Relaxed surfaces of Ti5Sc12N18 (P-1)

Miller indices refer to the conventional cell with roughly a = 6.2 Å, b = 8.3 Å, c = 8.3 Å, alpha = 69.1°, beta = 100.9°, gamma = 100.9°. A slab's termination, or an adsorbate's site, needn't be the most stable one. Unless it was free, the lattice is the bulk crystal's, which may come from another functional.

A (212) slab (90 N, 60 Sc and 25 Ti atoms), relaxed in r2SCAN:
175
Lattice="11.2376 0 0 0.8631 15.5718 0 0 0 24.0647" pbc="T T F"
N 5.568 5.623 7.465
Sc 7.033 0.797 7.624
N 0.474 2.171 7.643
N 7.479 3.035 7.648
N 8.294 7.353 7.642
N 3.964 8.12 7.642
N 10.83 9.057 7.646
Sc 4.417 10.405 7.645
N 2.28 10.846 7.615
Sc 11.293 11.284 7.613
N 9.104 11.373 7.636
Sc 7.069 12.13 7.621
N 3.138 15.06 7.637
Sc 0.868 15.527 7.624
N 9.218 0.714 7.661
N 4.804 1.214 7.713
Sc 2.683 1.659 7.676
Sc 5.271 3.469 7.666
N 3.139 3.947 7.654
Sc 0.968 4.324 7.654
N 10.018 4.718 7.694
Sc 7.837 5.165 7.701
N 1.416 6.471 7.73
Sc 10.434 6.914 7.652
Sc 6.133 7.745 7.67
Sc 1.836 8.614 7.67
N 6.608 9.932 7.716
N 4.796 12.593 7.657
N 7.142 14.307 7.651
Ti 9.61 2.583 7.819
Ti 3.668 6.011 7.823
Ti 8.751 9.51 7.821
Ti 2.696 12.988 7.794
N 11.971 13.354 7.784
Ti 5.276 14.669 7.829
N 2.654 12.962 9.677
Sc 9.161 0.374 9.804
N 6.973 0.83 9.795
Ti 4.853 1.306 9.844
N 2.728 1.693 9.843
Sc 0.562 2.153 9.846
N 9.627 2.625 9.775
Sc 7.406 3.054 9.836
N 5.24 3.228 9.8
Sc 3.162 3.883 9.842
N 0.944 4.369 9.813
Ti 10.027 4.78 9.846
N 3.418 6.058 9.76
Ti 1.386 6.457 9.81
N 10.509 6.843 9.807
Sc 8.251 7.285 9.843
N 6.193 7.979 9.817
Sc 4.016 8.173 9.838
N 1.814 8.582 9.84
N 8.712 9.505 9.787
Ti 6.573 9.923 9.81
N 4.477 10.372 9.799
N 11.351 11.294 9.789
Sc 9.191 11.712 9.793
N 7.024 12.072 9.811
Ti 11.737 13.395 9.76
Sc 7.493 14.235 9.795
N 5.276 14.7 9.796
N 0.935 15.489 9.797
N 8.041 5.142 9.871
Sc 10.92 9.052 9.851
Sc 2.265 10.813 9.859
Sc 4.849 12.514 9.891
Sc 3.091 15.093 9.902
N 9.673 13.816 10.005
N 9.992 4.743 11.858
Sc 7.024 0.816 12.03
N 4.837 1.28 11.989
Ti 2.727 1.704 12.041
N 0.586 2.155 12.036
N 7.485 3.067 12.031
Sc 5.32 3.474 12.001
Ti 7.9 5.166 12.032
Sc 3.611 6.014 12.004
N 1.419 6.488 11.983
N 8.314 7.265 12.034
Sc 6.163 7.732 11.996
N 3.976 8.177 12.029
Ti 1.834 8.627 12.023
Sc 8.775 9.515 12.034
N 6.624 9.975 11.978
Sc 4.437 10.4 12.036
N 2.239 10.574 12.018
Sc 11.396 11.263 12.015
N 9.175 11.707 12.033
N 11.605 13.416 11.993
Ti 9.651 13.801 12.009
N 7.488 14.196 12.032
Sc 5.266 14.64 12.05
N 3.186 15.329 12.046
Sc 0.987 15.503 12.028
N 9.176 0.356 12.087
Sc 9.637 2.599 12.068
N 3.142 3.843 12.082
Sc 0.951 4.317 12.061
Sc 10.479 6.857 12.064
N 10.962 9.051 12.076
Ti 7.012 12.102 12.055
N 5.057 12.487 12.072
N 5.807 5.589 12.207
N 6.989 12.087 14.06
Sc 4.879 1.28 14.214
N 2.747 1.749 14.225
Sc 0.545 2.159 14.227
N 9.607 2.353 14.247
Sc 7.548 3.046 14.222
N 7.758 5.19 14.193
Ti 5.772 5.552 14.218
Sc 1.4 6.449 14.222
Sc 8.393 7.277 14.229
Sc 4 8.179 14.219
N 1.834 8.638 14.222
Ti 10.946 9.025 14.221
Sc 2.334 10.81 14.163
Sc 11.814 13.39 14.173
Sc 3.16 15.09 14.205
Ti 9.227 0.408 14.254
N 7.088 0.826 14.278
N 5.291 3.488 14.258
Ti 3.176 3.875 14.254
N 1.144 4.274 14.305
N 3.618 5.962 14.251
N 10.559 7.103 14.265
N 6.172 7.706 14.289
N 8.826 9.501 14.27
Sc 6.638 9.957 14.261
N 4.49 10.415 14.268
N 11.386 11.203 14.268
Sc 9.169 11.668 14.27
Ti 4.925 12.508 14.304
N 9.638 13.831 14.254
Sc 7.471 14.191 14.272
N 5.311 14.609 14.275
N 0.947 15.531 14.265
N 2.771 12.941 14.388
Ti 7.048 0.821 16.243
Ti 0.894 4.32 16.241
Ti 6.19 7.748 16.246
Ti 11.387 11.234 16.235
N 9.191 0.399 16.349
N 3.146 3.86 16.335
N 4.691 12.549 16.28
Ti 2.729 12.916 16.271
N 4.969 1.274 16.419
Sc 2.726 1.718 16.395
N 0.598 2.211 16.423
Sc 9.666 2.587 16.394
N 7.505 2.978 16.422
Sc 5.366 3.417 16.413
Sc 7.963 5.166 16.364
N 5.781 5.614 16.37
Sc 3.594 6.007 16.411
N 1.423 6.384 16.411
Sc 10.528 6.862 16.398
N 8.321 7.297 16.417
N 4.088 8.161 16.422
Sc 1.878 8.672 16.389
N 10.995 9.117 16.352
Sc 8.767 9.534 16.441
N 6.582 9.617 16.403
Sc 4.557 10.377 16.44
N 2.287 10.844 16.427
N 9.52 11.597 16.414
N 11.867 13.31 16.408
Sc 9.593 13.773 16.443
N 7.558 14.53 16.429
Sc 1.008 15.498 16.42
Sc 5.369 14.619 16.452
N 3.145 15.057 16.45
N 10.231 4.708 16.6

A (-223) slab (90 N, 60 Sc and 25 Ti atoms), relaxed in r2SCAN:
175
Lattice="9.3551 0 0 3.1119 18.7115 0 0 0 24.0651" pbc="T T F"
N 3.033 3.047 7.465
N 3.08 0.083 7.646
N 6.25 3.159 7.626
Sc 7.824 7.897 7.622
N 9.594 9.169 7.649
Sc 4.745 10.948 7.627
Sc 10.861 10.927 7.629
N 3.115 12.592 7.64
N 6.022 12.697 7.639
Sc 7.804 13.971 7.617
N 3.12 15.562 7.645
N 6.197 15.591 7.643
N 9.401 15.58 7.616
N 0.04 0.037 7.734
Sc 4.669 1.598 7.662
Sc 7.844 1.569 7.663
N 9.435 3.092 7.655
Sc 1.588 4.691 7.675
Sc 4.658 4.686 7.707
Sc 7.797 4.73 7.653
N 3.137 6.283 7.664
N 6.203 6.282 7.703
N 9.386 6.283 7.717
N 6.033 9.175 7.652
N 3.129 9.258 7.679
Sc 10.925 17.138 7.656
Sc 4.684 17.191 7.656
Sc 7.828 17.153 7.665
N 9.376 18.706 7.679
Ti 1.663 1.68 7.823
Ti 1.617 7.843 7.836
Ti 4.703 7.815 7.829
N 9.53 12.634 7.786
Ti 10.965 14.04 7.792
Ti 4.693 14.063 7.811
N 10.915 14.035 9.673
Ti 0.025 0.014 9.802
Ti 6.253 0.034 9.829
Sc 3.158 0.075 9.833
N 4.863 1.441 9.804
N 1.48 1.497 9.76
N 7.834 1.511 9.806
Sc 6.214 3.145 9.822
Sc 9.405 3.163 9.841
N 7.817 4.796 9.791
N 1.422 4.854 9.816
Ti 6.268 6.239 9.843
Ti 9.374 6.259 9.809
N 1.561 7.8 9.799
N 4.733 7.795 9.79
N 7.821 7.802 9.789
Sc 6.301 9.417 9.798
Sc 9.347 9.419 9.801
N 4.713 10.938 9.82
N 10.891 10.982 9.795
Sc 6.293 12.465 9.802
Ti 9.348 12.478 9.763
N 7.866 14.006 9.792
N 4.692 14.081 9.789
Sc 6.275 15.654 9.841
N 4.658 17.221 9.835
N 7.852 17.205 9.831
N 10.951 17.22 9.817
N 4.826 4.816 9.869
Sc 3.143 6.172 9.864
Sc 3.154 9.407 9.872
Sc 3.115 12.509 9.885
Sc 3.118 15.625 9.896
Sc 9.396 15.591 9.869
N 7.873 10.989 10.003
N 6.226 6.238 11.854
N 0.079 0.019 11.974
N 3.163 0.014 12.024
N 6.247 0.017 11.98
Sc 1.63 1.625 12.008
Sc 4.689 1.635 11.989
Sc 7.847 1.58 12.017
N 6.227 3.213 12.022
Sc 1.622 4.69 12.004
Ti 4.718 4.723 12.033
N 3.208 6.234 12.043
N 9.378 6.298 11.996
Sc 1.589 7.866 12.048
N 6.272 9.432 12.041
Ti 7.857 10.97 12.015
Sc 10.94 11.013 12.03
N 3.322 12.368 12.038
N 6.278 12.449 12.038
N 9.259 12.393 11.991
Sc 4.683 14.09 12.05
Sc 7.864 14.068 12.015
N 6.269 15.709 12.027
N 9.225 15.789 12.027
Sc 10.962 17.145 12.035
Ti 4.69 17.187 12.05
Ti 7.842 17.201 12.012
N 9.413 3.148 12.07
Sc 7.813 4.756 12.061
Sc 4.746 7.811 12.076
Sc 7.805 7.821 12.057
N 3.188 9.429 12.085
N 9.356 9.427 12.092
Ti 4.705 10.956 12.053
N 3.288 15.764 12.074
N 3.209 3.208 12.211
N 4.674 17.169 14.062
Sc 6.281 0.039 14.193
Ti 3.167 3.207 14.222
Sc 6.292 3.274 14.201
N 4.609 4.63 14.196
N 8.013 4.592 14.249
Sc 3.221 6.301 14.243
Sc 9.386 6.283 14.224
Ti 3.183 9.412 14.236
Sc 6.277 9.371 14.232
N 7.889 10.937 14.23
N 10.951 10.937 14.249
N 4.695 10.952 14.234
Sc 6.272 12.504 14.224
Sc 9.429 12.532 14.169
Sc 3.151 12.566 14.196
Sc 9.432 15.649 14.18
N 7.834 17.22 14.245
Sc 0.088 0.027 14.264
Sc 3.135 0.029 14.267
N 1.614 1.645 14.276
N 7.874 1.646 14.266
N 4.702 1.651 14.275
Ti 9.416 3.187 14.256
N 1.618 4.65 14.274
N 1.602 7.935 14.259
N 7.955 7.949 14.305
N 4.572 8.005 14.261
Ti 9.41 9.432 14.263
N 7.855 14.077 14.276
N 4.681 14.151 14.273
Ti 3.199 15.68 14.302
Sc 6.254 15.692 14.263
N 11.011 17.175 14.27
N 10.987 14.122 14.392
Ti 4.732 1.631 16.236
Ti 7.818 1.603 16.229
Ti 7.772 7.766 16.242
N 9.404 3.163 16.348
N 9.395 9.409 16.331
Ti 7.854 14.094 16.254
Ti 10.937 14.118 16.273
N 3.017 15.523 16.279
N 6.306 0.189 16.386
N 3.402 0.271 16.413
N 9.196 0.277 16.416
Sc 1.611 1.549 16.443
N 3.233 3.164 16.362
N 6.298 3.163 16.401
Sc 1.638 4.716 16.412
Sc 4.777 4.76 16.359
Sc 7.847 4.755 16.39
N 3.185 6.287 16.439
N 9.355 6.354 16.41
Sc 4.766 7.848 16.403
Sc 1.592 7.877 16.402
N 6.356 9.363 16.419
N 3.171 9.452 16.386
Sc 4.719 11.005 16.4
Sc 7.863 10.966 16.409
Sc 10.977 11.02 16.409
N 3.146 12.578 16.449
N 6.35 12.567 16.422
N 9.427 12.596 16.42
Sc 4.743 14.186 16.448
N 6.525 15.461 16.426
N 9.432 15.566 16.425
Sc 7.802 17.21 16.438
Sc 11.041 17.23 16.436
N 6.402 6.399 16.6

A (03-1) slab (90 N, 60 Sc and 25 Ti atoms), relaxed in r2SCAN:
175
Lattice="6.2637 0 0 -0.0094 27.9262 0 0 0 24.1829" pbc="T T F"
N 4.685 23.297 7.393
N 1.47 1.527 7.707
N 4.789 1.528 7.708
Sc 3.128 3.089 7.717
N 1.527 4.578 7.66
N 4.73 4.577 7.671
Sc 3.127 6.197 7.726
Sc 6.259 6.175 7.699
N 4.683 7.757 7.662
Sc 3.126 9.338 7.695
Sc 6.258 9.343 7.696
N 1.54 10.916 7.736
N 4.714 10.921 7.688
Sc 3.128 12.523 7.679
N 1.361 17.174 7.73
N 4.876 17.172 7.746
Sc 3.131 18.52 7.655
N 4.705 20.152 7.685
Sc 6.216 21.732 7.7
Sc 3.173 21.75 7.701
Sc 3.177 24.775 7.739
Sc 6.224 24.803 7.737
N 4.747 26.448 7.743
Ti 6.259 3.059 7.822
N 1.569 7.757 7.76
N 1.34 13.892 7.753
N 4.902 13.89 7.77
Ti 6.249 15.433 7.842
Ti 6.252 18.511 7.845
N 1.551 20.142 7.772
N 1.567 23.291 7.812
N 1.502 26.461 7.781
Sc 3.125 27.922 7.767
Ti -0.001 12.462 7.884
Ti 0 27.923 7.911
N 6.258 3.098 9.681
N 3.06 9.322 9.847
N 3.099 12.396 9.843
N 6.251 15.494 9.804
Sc 1.605 17.032 9.843
N 0.01 18.622 9.833
Ti 1.58 20.218 9.778
Sc 4.677 20.221 9.838
N 0.153 21.645 9.842
N 2.972 21.637 9.835
Ti 1.535 23.282 9.834
N 3.133 3.094 9.926
Sc 1.556 4.642 9.935
Sc 4.702 4.64 9.934
N 0.031 6.239 9.866
N 3.095 6.242 9.89
Ti 1.554 7.768 9.875
Sc 4.694 7.769 9.89
N 0.061 9.309 9.852
Ti 1.577 10.836 9.891
Sc 4.678 10.856 9.891
N 0.02 12.376 9.856
Sc 1.599 13.973 9.9
Sc 4.644 13.972 9.91
Sc 4.638 17.034 9.851
N 3.103 18.615 9.851
N 0.152 24.878 9.874
N 2.972 24.892 9.863
Ti 1.574 26.322 9.91
Sc 4.681 26.297 9.923
N 0.008 27.906 9.856
N 3.102 27.896 9.929
Sc 1.567 1.576 9.975
Sc 4.693 1.572 9.97
N 3.129 15.498 10.157
N 1.554 10.87 11.868
N 1.581 7.749 12.034
Sc -0.003 18.607 12.034
N 1.592 20.12 12.016
N 4.666 20.138 12.039
Sc 3.14 21.741 12.008
Sc 6.24 21.732 12.015
N 1.553 23.259 12.018
N 1.581 26.391 12.048
Ti 3.132 0.006 12.097
Sc 6.259 0.032 12.105
N 1.724 1.465 12.106
N 4.535 1.464 12.101
Ti 3.128 3.101 12.091
N 1.721 4.737 12.082
N 4.532 4.737 12.077
Ti 3.124 6.196 12.086
Sc 6.26 6.17 12.078
N 4.665 7.737 12.135
Sc 0.012 9.338 12.122
Sc 3.106 9.342 12.126
N 1.581 13.99 12.144
Ti 3.14 15.515 12.103
Sc 6.25 15.521 12.149
N 1.608 17.067 12.091
N 4.639 17.061 12.092
Ti 3.107 18.613 12.08
Sc 3.141 24.786 12.057
Sc 6.235 24.79 12.061
N 4.666 26.379 12.149
N 4.694 10.869 12.165
Sc 0.007 12.396 12.168
Sc 3.107 12.387 12.175
N 4.655 14.008 12.167
N 4.693 23.258 12.315
N 3.118 18.63 14.026
Sc 1.554 1.562 14.249
Sc 4.701 1.56 14.248
Sc 1.563 4.63 14.213
Sc 4.689 4.626 14.208
N 3.123 3.108 14.257
N 3.145 6.232 14.254
N 6.239 6.222 14.327
Sc 1.566 7.831 14.26
Ti 4.672 7.806 14.273
N 3.275 9.236 14.32
N 6.095 9.25 14.309
Ti 4.712 10.846 14.349
N 3.274 12.491 14.348
N 6.094 12.483 14.34
Sc 1.57 13.907 14.345
N 3.144 15.513 14.332
N 6.236 15.506 14.349
Sc 1.609 17.094 14.332
Sc 4.642 17.096 14.34
Sc 1.602 20.156 14.273
Sc 4.648 20.155 14.283
N 3.148 21.732 14.34
N 6.226 21.752 14.327
Sc 1.568 23.272 14.292
Ti 4.67 23.293 14.292
N 3.187 24.807 14.336
N 6.185 24.819 14.331
Sc 1.553 26.36 14.292
Ti 4.692 26.36 14.308
N 3.152 27.886 14.293
N 6.216 27.889 14.317
Ti 4.666 13.91 14.405
N -0.004 18.634 14.379
N -0.001 3.104 14.502
Ti 6.247 6.205 16.272
Ti -0.005 15.617 16.338
Ti -0.002 18.695 16.341
Ti 6.248 21.666 16.298
Ti 6.261 3.143 16.361
Sc 3.122 6.206 16.416
N 1.499 7.681 16.439
N 4.745 7.667 16.402
Sc 0.023 9.325 16.446
Sc 3.07 9.353 16.444
N 4.679 10.837 16.371
N 4.696 13.986 16.41
N 1.37 16.956 16.437
N 1.345 20.238 16.413
N 4.907 20.236 16.43
N 4.707 23.212 16.447
N 4.678 26.371 16.423
Sc 3.129 0.004 16.457
Sc 6.261 0.027 16.484
N 1.526 1.625 16.512
N 4.729 1.624 16.523
Sc 3.128 3.113 16.466
N 1.467 4.674 16.475
N 4.786 4.675 16.476
Sc 0.031 12.396 16.483
Sc 3.073 12.378 16.481
N 1.542 13.977 16.498
Sc 3.115 15.608 16.528
N 4.886 16.955 16.453
Sc 3.119 21.606 16.504
N 1.533 23.207 16.495
Sc 3.121 24.79 16.488
Sc 6.252 24.785 16.487
N 1.564 26.371 16.521
N 1.562 10.831 16.79

A (101) slab (54 N, 36 Sc and 15 Ti atoms), relaxed in r2SCAN:
105
Lattice="8.2406 0 0 4.0994 10.4632 0 0 0 27.9362" pbc="T T F"
N 9.656 4.162 7.433
N 7.434 0.839 7.592
Ti 8.434 2.627 7.607
Sc 10.303 9.372 7.773
N 9.12 7.61 7.921
Sc 8.197 5.644 7.954
N 6.939 3.669 8.122
Sc 5.72 1.832 8.315
N 8.699 10.388 8.473
N 6.443 6.757 8.665
Ti 7.602 8.524 8.739
Sc 5.219 4.847 8.815
N 3.966 3.004 8.889
Sc 2.897 1.068 9.111
Ti 2.235 4.071 9.099
N 5.899 9.665 9.16
N 1.044 2.317 9.297
Sc 4.718 7.826 9.309
N 3.526 5.943 9.438
Sc 8.209 0.391 9.601
N 11.104 9.028 9.72
Sc 10.018 7.115 9.885
N 8.812 5.256 10.009
N 6.38 1.514 10.349
Sc 7.605 3.421 10.302
N 8.192 8.336 10.581
Ti 9.365 10.204 10.559
Sc 7.003 6.423 10.793
N 5.79 4.612 10.877
Sc 4.559 2.756 11.035
N 3.638 0.763 11.056
Sc 6.372 9.536 11.302
N 5.175 7.611 11.367
Ti 3.998 5.706 11.479
N 2.998 4.071 11.641
N 0.453 0.005 11.906
N 10.594 6.902 12.042
Ti 3.51 8.785 12.015
Sc 9.401 4.972 12.17
Sc 7.068 1.326 12.449
N 8.005 3.299 12.386
N 9.961 9.896 12.509
Sc 8.779 8.033 12.716
N 7.584 6.166 12.893
Ti 6.424 4.352 13.026
N 5.236 2.52 13.117
Sc 4.044 0.645 13.231
N 6.943 9.26 13.38
Sc 5.794 7.377 13.525
N 4.673 5.497 13.566
Sc 3.447 3.63 13.717
N 4.028 8.597 13.907
N 2.316 1.699 14.029
Ti 5.222 10.38 13.968
Sc 2.898 6.667 14.219
Sc 8.791 2.92 14.411
N 9.913 4.8 14.37
N 7.643 1.037 14.556
Sc 10.541 9.652 14.705
N 9.35 7.776 14.819
Ti 8.161 5.944 14.91
N 7.001 4.13 15.043
Sc 5.806 2.263 15.22
N 4.625 0.4 15.427
Sc 7.518 8.97 15.487
N 6.58 6.998 15.551
Sc 5.184 5.324 15.767
Ti 2.835 1.512 15.922
N 3.992 3.395 15.894
N 5.892 10.291 16.03
N 3.347 6.225 16.296
Ti 2.347 4.59 16.458
Sc 8.214 0.761 16.635
N 1.17 2.685 16.569
Sc 10.026 7.54 16.901
N 10.947 9.533 16.88
Sc 7.583 3.873 17.143
N 8.795 5.684 17.059
Ti 5.221 0.092 17.377
N 6.394 1.96 17.355
Sc 6.981 6.875 17.634
N 8.205 8.782 17.587
N 5.774 5.04 17.927
Sc 4.567 3.182 18.051
N 3.482 1.268 18.216
Sc 6.376 9.906 18.335
N 2.819 4.353 18.498
Sc 1.627 2.47 18.627
N 5.301 7.979 18.639
N 0.446 0.631 18.776
Ti 4.11 6.225 18.837
Sc 11.689 9.228 18.825
N 10.62 7.292 19.048
Sc 9.366 5.449 19.121
Ti 6.984 1.772 19.197
N 8.142 3.539 19.271
N 9.986 10.371 19.463
Sc 8.866 8.464 19.621
N 7.647 6.628 19.815
N 5.465 2.686 20.015
Sc 6.389 4.652 19.982
Sc 4.283 0.924 20.164
Ti 6.152 7.669 20.329
N 7.151 9.457 20.345
N 4.93 6.134 20.503
